Relaxed surfaces of RbBa4Nb13O22 (P4/nmm)

Miller indices refer to the conventional cell with roughly a = 4.2 Å, c = 62.9 Å. A slab's termination, or an adsorbate's site, needn't be the most stable one. Unless it was free, the lattice is the bulk crystal's, which may come from another functional.

A (001) slab (8 Ba, 26 Nb, 44 O and 2 Rb atoms), relaxed in r2SCAN:
80
Lattice="4.1763 0 0 0 4.1763 0 0 0 76.2849" pbc="T T F"
Rb 3.081 3.176 7.928
O 1.077 1.005 8.22
Nb 0.932 1.149 10.034
O 3.181 1.045 10.182
O 1.036 3.077 10.182
O 1.086 0.996 12.126
Ba 3.099 3.159 12.126
O 3.141 1.034 14.146
O 1.048 3.118 14.146
Nb 1.052 1.03 14.224
Nb 3.136 1.033 16.255
Nb 1.049 3.122 16.255
O 3.137 3.121 16.263
Nb 1.05 1.032 18.288
O 3.138 1.033 18.372
O 1.049 3.121 18.372
O 1.049 1.033 20.377
Ba 3.138 3.121 20.373
O 3.138 1.033 22.378
O 1.05 3.121 22.378
Nb 1.05 1.033 22.462
Nb 3.138 1.033 24.493
Nb 1.05 3.121 24.493
O 3.138 3.121 24.493
Nb 1.05 1.033 26.523
O 3.138 1.033 26.608
O 1.049 3.121 26.608
O 1.05 1.033 28.61
Ba 3.138 3.121 28.611
O 3.138 1.033 30.614
O 1.05 3.121 30.614
Nb 1.05 1.033 30.699
Nb 3.138 1.033 32.727
Nb 1.05 3.121 32.727
O 3.138 3.121 32.73
Nb 1.05 1.033 34.772
O 3.138 1.033 34.846
O 1.05 3.121 34.846
Ba 3.138 3.121 36.738
O 1.05 1.033 36.869
O 3.138 3.121 39.363
Ba 1.051 1.033 39.494
O 3.139 1.033 41.386
O 1.05 3.121 41.386
Nb 3.139 3.121 41.46
O 1.051 1.033 43.502
Nb 3.139 1.033 43.505
Nb 1.05 3.121 43.505
Nb 3.139 3.121 45.533
O 3.139 1.033 45.618
O 1.051 3.121 45.618
Ba 1.051 1.033 47.621
O 3.139 3.121 47.622
O 3.139 1.033 49.624
O 1.051 3.121 49.624
Nb 3.139 3.121 49.708
O 1.051 1.033 51.739
Nb 3.139 1.033 51.739
Nb 1.051 3.121 51.739
Nb 3.139 3.121 53.77
O 3.139 1.033 53.854
O 1.051 3.121 53.854
Ba 1.051 1.032 55.859
O 3.139 3.121 55.854
O 3.139 1.033 57.86
O 1.051 3.121 57.86
Nb 3.139 3.12 57.944
O 1.051 1.033 59.969
Nb 3.139 1.034 59.977
Nb 1.052 3.121 59.977
Nb 3.136 3.118 62.008
O 3.14 1.029 62.086
O 1.048 3.122 62.086
Ba 1.09 1.071 64.106
O 3.103 3.084 64.106
O 3.152 0.989 66.05
O 1.007 3.133 66.05
Nb 3.257 3.238 66.198
O 3.111 3.093 68.012
Rb 1.107 1.088 68.304

A (100) slab (24 Ba, 78 Nb, 132 O and 6 Rb atoms), relaxed in r2SCAN with the first 80 atoms held:
240
Lattice="4.1763 0 0 0 63.0588 0 0 0 26.3407" pbc="T T F"
O 3.132 1.247 12.126
O 1.044 3.27 12.126
Nb 3.132 3.345 12.126
Nb 1.044 5.389 12.126
Nb 3.132 7.418 12.126
O 1.044 7.502 12.126
O 3.132 9.507 12.126
O 1.044 11.507 12.126
Nb 3.132 11.593 12.126
Nb 1.044 13.623 12.126
O 1.044 15.739 12.126
Nb 3.132 15.653 12.126
O 3.132 17.739 12.126
O 1.044 19.743 12.126
Nb 3.132 19.826 12.126
Nb 1.044 21.862 12.126
Nb 3.132 23.905 12.126
O 1.044 23.967 12.126
O 3.132 25.973 12.126
O 1.044 27.936 12.126
Nb 3.132 28.096 12.126
O 3.132 29.918 12.126
Rb 3.132 32.866 12.126
O 1.044 35.123 12.126
Ba 3.132 37.014 12.126
O 1.044 39.092 12.126
Nb 1.044 41.197 12.126
O 3.132 41.208 12.126
O 1.044 43.316 12.126
Ba 3.132 45.317 12.126
O 1.044 47.32 12.126
Nb 1.044 49.436 12.126
O 3.132 49.436 12.126
O 1.044 51.551 12.126
Ba 3.132 53.553 12.126
O 1.044 55.557 12.126
Nb 1.044 57.67 12.126
O 3.132 57.672 12.126
O 1.044 59.789 12.126
Ba 3.132 61.682 12.126
Ba 1.044 1.377 14.214
O 3.132 3.27 14.214
O 1.044 5.387 14.214
Nb 3.132 5.389 14.214
O 3.132 7.502 14.214
Ba 1.044 9.506 14.214
O 3.132 11.507 14.214
O 1.044 13.623 14.214
Nb 3.132 13.623 14.214
O 3.132 15.739 14.214
Ba 1.044 17.742 14.214
O 3.132 19.743 14.214
O 1.044 21.851 14.214
Nb 3.132 21.862 14.214
O 3.132 23.967 14.214
Ba 1.044 26.045 14.214
O 3.132 27.936 14.214
Rb 1.044 30.192 14.214
O 1.044 33.141 14.214
Nb 1.044 34.963 14.214
O 3.132 35.123 14.214
O 1.044 37.085 14.214
O 3.132 39.092 14.214
Nb 1.044 39.153 14.214
Nb 3.132 41.197 14.214
Nb 1.044 43.232 14.214
O 3.132 43.316 14.214
O 1.044 45.32 14.214
O 3.132 47.32 14.214
Nb 1.044 47.406 14.214
Nb 3.132 49.436 14.214
Nb 1.044 51.466 14.214
O 3.132 51.551 14.214
O 1.044 53.552 14.214
Nb 1.044 55.641 14.214
O 3.132 55.557 14.214
Nb 3.132 57.67 14.214
Nb 1.044 59.713 14.214
O 3.132 59.789 14.214
O 1.044 61.812 14.214
O 1.044 7.458 7.75
O 1.044 15.691 7.748
O 1.044 23.891 7.698
O 1.044 3.277 7.787
O 1.044 11.534 7.762
O 1.044 19.748 7.768
O 3.132 29.752 7.807
O 3.132 41.208 7.916
O 3.132 49.44 7.907
O 3.132 57.681 7.904
Nb 3.132 3.262 8.03
Nb 1.044 5.376 7.97
Nb 3.132 7.447 7.998
O 3.132 9.499 8.048
Nb 3.132 11.561 8.001
Nb 1.044 13.614 7.981
Nb 3.132 15.671 7.999
Nb 3.132 19.779 8.008
Nb 1.044 21.828 7.977
Nb 3.132 23.906 7.983
O 3.132 25.927 7.991
Rb 3.132 32.851 7.971
O 1.044 39.105 8.014
Nb 1.044 41.22 8.042
O 1.044 43.326 7.965
O 1.044 47.33 7.968
Nb 1.044 49.439 8.027
O 1.044 51.55 7.968
O 1.044 55.566 7.963
Nb 1.044 57.662 8.024
O 1.044 59.787 7.956
O 3.132 17.727 8.061
O 1.044 35.21 8.129
Ba 3.132 45.32 8.057
Ba 3.132 53.546 8.061
Ba 3.132 61.615 8.05
O 3.132 1.263 8.203
O 1.044 27.858 8.158
Nb 3.132 27.991 8.191
Ba 3.132 37.082 8.152
Nb 3.132 5.399 9.934
Nb 3.132 13.62 9.938
Nb 3.132 21.853 9.938
O 1.044 45.324 9.948
O 1.044 53.555 9.945
O 1.044 61.812 9.9
Ba 1.044 1.351 10.015
O 3.132 3.299 10.009
O 1.044 5.387 9.986
O 3.132 7.509 9.988
Ba 1.044 9.507 9.985
O 3.132 11.508 9.994
O 1.044 13.619 9.994
O 3.132 15.731 9.991
Ba 1.044 17.733 9.987
O 3.132 19.738 9.998
O 1.044 21.847 9.99
O 3.132 23.965 9.971
Rb 1.044 30.205 9.998
O 1.044 33.09 9.992
Nb 1.044 34.935 10.007
Nb 1.044 39.178 9.998
Nb 3.132 41.208 9.962
Nb 1.044 43.219 9.962
Nb 1.044 47.426 9.96
Nb 3.132 49.438 9.957
Nb 1.044 51.448 9.962
Nb 1.044 55.661 9.96
Nb 3.132 57.666 9.959
Nb 1.044 59.676 9.969
Ba 1.044 25.969 10.064
O 3.132 27.934 10.089
O 3.132 35.119 10.071
O 1.044 37.115 10.061
O 3.132 39.099 10.072
O 3.132 43.331 10.059
O 3.132 47.319 10.055
O 3.132 51.557 10.057
O 3.132 55.552 10.054
O 3.132 59.79 10.054
O 1.044 3.269 16.286
O 1.044 7.507 16.287
O 1.044 11.502 16.284
O 1.044 15.74 16.286
O 1.044 19.728 16.282
Nb 3.132 23.881 16.342
O 1.044 23.96 16.268
O 3.132 25.943 16.28
O 1.044 27.939 16.269
Nb 3.132 28.123 16.334
O 3.132 29.969 16.349
Rb 3.132 32.854 16.343
O 1.044 35.125 16.252
Ba 3.132 37.09 16.277
O 1.044 43.321 16.342
O 1.044 47.328 16.349
O 3.132 49.44 16.347
O 1.044 51.551 16.347
O 1.044 59.76 16.332
Ba 3.132 61.708 16.326
O 3.132 1.247 16.44
Nb 3.132 3.383 16.372
Nb 1.044 5.392 16.382
Nb 3.132 7.398 16.38
O 3.132 9.504 16.395
Nb 3.132 11.611 16.379
Nb 1.044 13.621 16.383
Nb 3.132 15.633 16.381
O 3.132 17.734 16.393
Nb 3.132 19.84 16.379
Nb 1.044 21.85 16.379
O 1.044 39.093 16.369
Nb 1.044 41.206 16.403
O 3.132 41.212 16.35
Ba 3.132 45.325 16.353
Nb 1.044 49.439 16.403
Ba 3.132 53.552 16.356
O 1.044 55.55 16.353
Nb 1.044 57.66 16.407
O 3.132 57.672 16.354
Nb 1.044 35.067 18.149
O 1.044 61.796 18.137
Ba 1.044 25.977 18.189
O 3.132 27.849 18.212
O 3.132 35.201 18.183
Ba 1.044 1.444 18.29
Nb 3.132 5.397 18.317
Ba 1.044 9.513 18.28
Nb 3.132 13.619 18.313
Ba 1.044 17.739 18.284
Nb 3.132 21.839 18.298
O 3.132 23.953 18.326
O 1.044 37.131 18.35
Nb 1.044 43.28 18.333
O 1.044 45.332 18.28
Nb 1.044 47.388 18.342
Nb 1.044 51.498 18.34
O 1.044 53.56 18.292
Nb 1.044 55.612 18.343
Nb 1.044 59.797 18.311
O 3.132 3.272 18.384
O 1.044 5.378 18.437
O 3.132 7.493 18.378
O 3.132 11.509 18.372
O 1.044 13.619 18.433
O 3.132 15.729 18.373
O 3.132 19.733 18.376
O 1.044 21.85 18.425
Rb 1.044 30.208 18.37
Nb 1.044 39.153 18.358
Nb 3.132 41.231 18.364
Nb 3.132 49.445 18.36
Nb 3.132 57.683 18.371
O 1.044 33.307 18.534
O 3.132 39.167 18.643
O 3.132 43.311 18.572
O 3.132 47.367 18.593
O 3.132 51.525 18.578
O 3.132 55.601 18.591
O 3.132 59.782 18.553

A (101) slab (24 Ba, 78 Nb, 132 O and 6 Rb atoms), relaxed in r2SCAN with the first 120 atoms held:
240
Lattice="4.1763 0 0 0 63.1969 0 0 0 30.272" pbc="T T F"
O 3.132 2.642 12.227
Nb 1.044 2.717 12.232
Nb 3.132 34.403 12.238
O 1.044 34.563 12.248
Nb 3.132 4.756 12.367
O 3.132 36.521 12.378
Nb 1.044 6.78 12.501
O 3.132 6.865 12.506
O 1.044 38.524 12.51
Nb 3.132 38.585 12.514
O 1.044 8.865 12.639
Nb 1.044 40.624 12.649
Nb 1.044 10.947 12.777
O 3.132 10.861 12.771
O 1.044 42.738 12.79
Nb 3.132 42.655 12.784
Nb 3.132 12.972 12.911
O 3.132 44.737 12.922
Nb 1.044 14.998 13.045
O 3.132 15.083 13.051
O 1.044 46.734 13.054
Nb 3.132 46.819 13.06
O 1.044 17.08 13.183
Nb 1.044 48.845 13.194
O 3.132 19.079 13.315
Nb 1.044 19.162 13.321
Nb 3.132 50.87 13.328
O 1.044 50.956 13.334
Nb 3.132 21.193 13.455
O 3.132 52.952 13.466
Nb 1.044 23.232 13.59
O 3.132 23.293 13.594
O 1.044 54.952 13.598
Nb 3.132 55.037 13.604
O 1.044 25.296 13.727
Nb 1.044 57.061 13.738
O 3.132 27.254 13.857
Nb 1.044 27.414 13.867
Nb 3.132 59.1 13.873
O 1.044 59.175 13.878
O 1.044 29.231 13.988
O 3.132 61.194 14.012
Ba 3.132 0.615 14.185
Rb 1.044 32.174 14.183
O 1.044 2.504 14.31
O 3.132 34.425 14.332
Nb 1.044 4.618 14.45
O 3.132 4.616 14.45
Ba 1.044 36.312 14.457
O 1.044 6.727 14.59
O 3.132 38.386 14.594
Ba 3.132 8.726 14.722
O 1.044 40.497 14.734
Nb 3.132 40.486 14.733
O 1.044 10.723 14.855
O 3.132 42.6 14.873
Nb 1.044 12.834 14.994
O 3.132 12.834 14.994
Ba 1.044 44.597 15.005
O 1.044 14.945 15.134
O 3.132 46.596 15.138
Ba 3.132 16.944 15.267
O 1.044 48.707 15.278
Nb 3.132 48.707 15.278
O 1.044 18.941 15.399
O 3.132 50.818 15.417
O 3.132 21.044 15.538
Nb 1.044 21.055 15.539
Ba 1.044 52.815 15.55
O 1.044 23.155 15.678
O 3.132 54.814 15.682
Ba 3.132 25.229 15.815
O 1.044 56.925 15.822
Nb 3.132 56.923 15.822
O 1.044 27.116 15.94
O 3.132 59.037 15.962
Rb 3.132 29.367 16.089
Ba 1.044 60.926 16.087
O 1.044 0.347 16.26
O 3.132 32.31 16.284
Nb 1.044 2.441 16.399
O 3.132 2.366 16.394
Nb 3.132 34.127 16.405
O 1.044 34.287 16.415
Nb 3.132 4.48 16.534
O 3.132 36.245 16.545
Nb 1.044 6.504 16.668
O 3.132 6.589 16.674
O 1.044 38.248 16.678
Nb 3.132 38.309 16.682
O 1.044 8.589 16.806
Nb 1.044 40.348 16.817
O 3.132 10.585 16.938
Nb 1.044 10.671 16.944
Nb 3.132 42.379 16.951
O 1.044 42.462 16.957
Nb 3.132 12.696 17.078
O 3.132 44.461 17.089
Nb 1.044 14.722 17.212
O 3.132 14.807 17.218
O 1.044 46.458 17.221
Nb 3.132 46.543 17.227
O 1.044 16.804 17.35
Nb 1.044 48.569 17.361
O 3.132 18.803 17.483
Nb 1.044 18.886 17.488
Nb 3.132 50.594 17.495
O 1.044 50.68 17.501
Nb 3.132 20.917 17.623
O 3.132 52.676 17.633
Nb 1.044 22.956 17.758
O 3.132 23.017 17.762
O 1.044 54.676 17.766
Nb 3.132 54.761 17.771
O 1.044 25.02 17.894
Nb 1.044 56.785 17.905
O 3.132 26.978 18.024
Nb 1.044 27.138 18.035
Nb 3.132 58.824 18.04
O 1.044 58.899 18.045
O 3.132 33.192 7.775
O 1.044 38.961 8.076
O 3.132 36.942 8.21
Nb 3.132 34.886 8.312
O 1.044 35.016 8.31
Nb 3.132 38.924 8.37
Nb 1.044 40.982 8.525
O 1.044 43.065 8.459
Nb 3.132 43.002 8.685
O 1.044 47.084 8.69
O 3.132 45.041 8.864
Nb 3.132 47.089 8.942
O 1.044 51.228 8.986
Nb 1.044 49.139 9.063
Nb 3.132 51.181 9.218
O 1.044 55.29 9.237
O 3.132 53.235 9.397
Nb 3.132 55.284 9.485
Nb 1.044 57.352 9.594
O 1.044 59.458 9.555
Rb 1.044 32.515 9.701
Nb 3.132 59.461 9.795
Ba 3.132 0.982 10.125
O 3.132 61.441 10.094
O 1.044 2.771 10.196
O 3.132 34.774 10.216
O 3.132 4.877 10.299
Ba 1.044 36.705 10.344
Nb 1.044 4.892 10.424
O 3.132 38.694 10.352
O 1.044 6.984 10.493
O 1.044 40.801 10.529
Nb 3.132 40.801 10.48
Ba 3.132 9.003 10.693
O 3.132 42.907 10.676
O 1.044 10.998 10.762
O 3.132 13.106 10.849
Ba 1.044 44.896 10.792
O 3.132 46.889 10.926
Nb 1.044 13.099 10.969
O 1.044 15.206 11.043
Nb 3.132 48.998 11.017
O 1.044 48.995 11.072
Ba 3.132 17.21 11.232
O 3.132 51.102 11.21
O 1.044 19.202 11.3
Ba 1.044 53.095 11.329
O 3.132 21.312 11.396
Nb 1.044 21.289 11.516
O 3.132 55.087 11.466
O 1.044 23.398 11.602
O 1.044 57.206 11.607
Nb 3.132 57.197 11.554
Ba 3.132 25.416 11.824
O 3.132 59.288 11.766
O 1.044 27.311 11.949
Ba 1.044 61.225 11.901
O 1.044 0.613 12.011
Rb 3.132 29.501 12.021
O 3.132 32.583 11.999
O 1.044 28.958 18.273
Rb 1.044 32.04 18.251
O 3.132 34.23 18.323
O 3.132 60.928 18.261
Ba 3.132 0.316 18.371
Ba 1.044 36.125 18.448
O 1.044 2.253 18.506
Nb 1.044 4.344 18.718
O 3.132 4.335 18.666
O 3.132 38.143 18.67
O 1.044 6.454 18.806
Nb 3.132 40.252 18.756
Ba 3.132 8.446 18.943
O 1.044 40.229 18.876
O 3.132 42.339 18.972
Ba 1.044 44.331 19.04
O 1.044 10.439 19.062
O 3.132 12.546 19.2
O 3.132 46.335 19.229
Nb 1.044 12.543 19.255
O 1.044 14.652 19.346
Nb 3.132 48.442 19.303
O 1.044 48.435 19.423
Ba 3.132 16.645 19.48
O 3.132 50.543 19.51
O 1.044 18.634 19.596
Ba 1.044 52.538 19.579
O 3.132 20.74 19.743
Nb 1.044 20.74 19.792
O 3.132 54.557 19.779
Nb 3.132 56.649 19.848
O 1.044 22.847 19.92
Ba 3.132 24.836 19.928
O 1.044 56.664 19.973
O 1.044 26.767 20.056
O 3.132 58.77 20.076
Ba 1.044 60.559 20.147
O 1.044 0.1 20.178
Nb 1.044 2.08 20.477
Rb 3.132 29.026 20.571
O 3.132 2.083 20.717
Nb 3.132 4.189 20.678
Nb 1.044 6.257 20.787
O 1.044 8.306 20.875
O 3.132 6.251 21.035
Nb 1.044 10.36 21.054
Nb 3.132 12.402 21.209
O 3.132 10.314 21.286
Nb 1.044 14.452 21.33
O 1.044 16.5 21.408
O 3.132 14.457 21.582
Nb 1.044 18.539 21.587
Nb 3.132 20.559 21.747
O 3.132 18.476 21.813
Nb 1.044 22.617 21.902
O 3.132 26.525 21.962
Nb 1.044 26.655 21.96
O 1.044 24.599 22.062
O 3.132 22.581 22.196
O 1.044 28.349 22.497

A (102) slab (24 Ba, 78 Nb, 132 O and 6 Rb atoms), relaxed in r2SCAN with the first 88 atoms held:
240
Lattice="4.1763 0 0 0 63.6096 0 0 0 28.143" pbc="T T F"
Nb 1.044 12.546 11.812
O 3.132 12.545 11.812
O 3.132 44.516 11.834
O 1.044 28.973 11.882
Ba 1.044 61.01 11.913
O 1.044 14.643 12.09
O 1.044 46.499 12.097
Nb 3.132 46.584 12.108
O 1.044 0.002 12.257
Rb 1.044 31.896 12.269
Ba 3.132 16.628 12.353
Nb 1.044 48.596 12.375
O 3.132 2.008 12.523
Nb 1.044 2.083 12.533
O 1.044 18.613 12.616
O 3.132 34.133 12.565
Nb 3.132 50.609 12.641
O 1.044 50.694 12.653
Nb 3.132 4.109 12.801
Ba 1.044 36.008 12.814
Nb 1.044 20.713 12.894
O 3.132 20.702 12.893
O 3.132 52.677 12.915
Nb 1.044 6.119 13.068
O 3.132 6.203 13.079
O 3.132 38.068 13.087
O 1.044 22.8 13.171
O 1.044 54.664 13.178
Nb 3.132 54.748 13.19
O 1.044 8.191 13.342
Ba 3.132 24.859 13.443
O 1.044 40.166 13.364
Nb 3.132 40.155 13.363
Nb 1.044 56.759 13.456
O 3.132 10.174 13.605
Nb 1.044 10.259 13.616
O 3.132 42.255 13.641
O 1.044 26.735 13.692
Nb 3.132 58.785 13.724
O 1.044 58.86 13.734
Nb 3.132 12.271 13.882
Ba 1.044 44.239 13.904
Rb 3.132 28.971 13.988
O 3.132 60.865 14
Nb 1.044 14.284 14.149
O 3.132 14.368 14.16
O 3.132 46.225 14.167
Ba 3.132 63.467 14.344
O 1.044 16.352 14.423
O 3.132 31.895 14.375
O 1.044 48.322 14.445
Nb 3.132 48.322 14.445
O 1.044 1.734 14.593
Nb 3.132 33.7 14.614
O 1.044 33.859 14.635
O 3.132 18.338 14.686
Nb 1.044 18.421 14.697
O 3.132 50.419 14.723
Nb 1.044 3.834 14.871
O 3.132 3.832 14.871
O 3.132 35.805 14.893
Nb 3.132 20.439 14.964
Ba 1.044 52.404 14.985
O 1.044 5.929 15.149
Nb 1.044 22.465 15.233
O 3.132 22.525 15.241
O 1.044 37.794 15.157
Nb 3.132 37.855 15.165
O 3.132 54.39 15.249
Ba 3.132 7.916 15.412
Nb 1.044 39.88 15.433
O 1.044 24.515 15.504
O 1.044 56.487 15.526
Nb 3.132 56.485 15.526
O 1.044 9.9 15.675
Nb 3.132 41.898 15.7
O 1.044 41.981 15.711
O 3.132 26.46 15.762
Nb 1.044 26.619 15.783
O 3.132 58.586 15.804
Nb 1.044 11.997 15.952
O 3.132 11.997 15.952
O 1.044 28.425 16.022
O 3.132 43.967 15.974
Ba 1.044 60.462 16.053
O 1.044 14.094 16.23
O 1.044 45.951 16.237
Nb 3.132 46.036 16.248
O 1.044 47.23 7.624
O 1.044 15.452 8.047
Nb 3.132 47.413 7.972
O 3.132 2.778 8.123
Rb 1.044 32.821 8.156
Ba 3.132 17.275 8.282
Nb 1.044 49.211 8.296
O 1.044 0.774 8.389
O 1.044 51.275 8.373
Nb 1.044 2.649 8.455
O 1.044 19.124 8.517
O 3.132 34.773 8.61
Nb 3.132 51.188 8.566
Nb 3.132 4.764 8.721
O 3.132 21.232 8.715
O 3.132 6.84 8.777
Nb 1.044 21.231 8.844
O 1.044 55.242 8.836
Ba 1.044 36.67 8.897
O 3.132 53.201 8.872
Nb 1.044 6.752 8.99
O 3.132 38.625 9
O 1.044 23.312 9.076
Nb 3.132 55.236 9.092
O 1.044 40.727 9.19
O 1.044 8.771 9.291
O 3.132 10.794 9.287
Nb 3.132 40.697 9.313
Nb 1.044 57.265 9.338
O 1.044 59.356 9.387
Ba 3.132 25.285 9.488
O 3.132 42.818 9.541
Nb 1.044 10.797 9.555
O 1.044 27.166 9.721
Nb 3.132 59.338 9.662
Nb 3.132 12.793 9.83
Nb 1.044 14.906 9.785
Ba 3.132 0.214 9.941
O 3.132 14.885 9.877
Ba 1.044 44.629 9.861
O 3.132 46.73 9.889
Rb 3.132 29.385 9.97
O 3.132 32.426 10.139
O 3.132 61.252 10.128
Nb 3.132 48.855 10.217
O 1.044 48.905 10.283
O 1.044 2.384 10.423
O 1.044 16.88 10.361
Nb 1.044 18.984 10.521
Nb 3.132 34.261 10.463
O 1.044 34.412 10.526
O 3.132 18.866 10.573
O 3.132 50.94 10.551
O 3.132 4.442 10.703
Nb 1.044 4.456 10.656
Nb 3.132 20.978 10.749
O 3.132 36.374 10.787
Ba 1.044 52.943 10.803
O 1.044 6.545 10.982
Nb 1.044 22.972 11.049
Nb 3.132 38.454 11.003
O 3.132 23.053 11.125
O 1.044 38.345 11.05
O 3.132 54.907 11.058
Ba 3.132 8.477 11.234
Nb 1.044 40.446 11.225
O 1.044 57.013 11.338
Nb 3.132 57.005 11.283
O 1.044 25.014 11.376
O 1.044 10.433 11.501
Nb 3.132 42.42 11.518
Nb 1.044 27.15 11.628
O 1.044 42.532 11.601
O 3.132 59.07 11.626
O 3.132 26.967 11.657
Ba 3.132 16.083 16.512
O 1.044 63.038 16.541
O 3.132 1.468 16.644
Rb 1.044 31.172 16.594
O 3.132 33.554 16.65
Nb 1.044 48.052 16.58
Nb 1.044 1.562 16.741
O 1.044 18.052 16.802
Nb 3.132 50.048 16.835
O 1.044 50.169 16.766
Ba 1.044 35.528 16.906
Nb 3.132 3.556 17.013
Nb 1.044 20.145 17.125
O 3.132 20.147 17.074
O 3.132 52.125 17.131
O 3.132 5.665 17.193
Nb 1.044 5.534 17.254
O 3.132 37.441 17.272
O 1.044 54.104 17.297
O 1.044 22.245 17.384
Nb 3.132 54.202 17.393
O 1.044 7.633 17.526
Ba 3.132 24.271 17.48
O 1.044 39.558 17.53
Nb 3.132 39.54 17.558
O 3.132 9.639 17.719
Nb 1.044 56.184 17.66
Nb 1.044 9.712 17.779
O 1.044 26.122 17.752
O 3.132 41.625 17.816
Nb 3.132 58.188 17.896
O 1.044 58.301 17.865
Nb 3.132 11.745 18.148
O 3.132 13.848 18.245
Nb 1.044 13.85 18.217
O 3.132 45.803 18.23
O 3.132 60.313 18.331
Ba 1.044 44.06 18.426
O 1.044 15.823 18.512
O 1.044 33.432 18.508
Nb 3.132 47.873 18.49
Ba 3.132 63.064 18.459
Nb 3.132 33.334 18.563
O 1.044 47.8 18.612
O 1.044 1.215 18.723
Nb 1.044 17.87 18.791
Nb 1.044 3.317 18.935
O 3.132 49.913 18.858
O 3.132 17.791 19.031
Ba 1.044 51.858 19.017
O 3.132 3.286 19.053
Nb 3.132 19.876 19.068
O 3.132 31.627 19.103
O 3.132 35.236 19.128
O 1.044 5.393 19.264
Nb 1.044 21.905 19.342
Nb 3.132 37.261 19.265
Ba 3.132 7.298 19.405
O 3.132 53.83 19.378
O 1.044 37.175 19.478
Nb 1.044 39.241 19.51
O 3.132 21.877 19.608
O 3.132 25.839 19.577
Nb 3.132 55.883 19.575
O 1.044 23.901 19.738
Nb 1.044 25.869 19.662
O 1.044 55.938 19.71
O 1.044 9.245 19.805
Nb 3.132 41.383 19.768
O 3.132 57.977 19.945
Nb 1.044 11.173 20.019
O 3.132 43.214 19.985
O 1.044 41.227 20.084
O 3.132 11.365 20.188
Ba 1.044 59.491 20.179
Rb 3.132 28.956 20.256
O 1.044 27.27 20.772
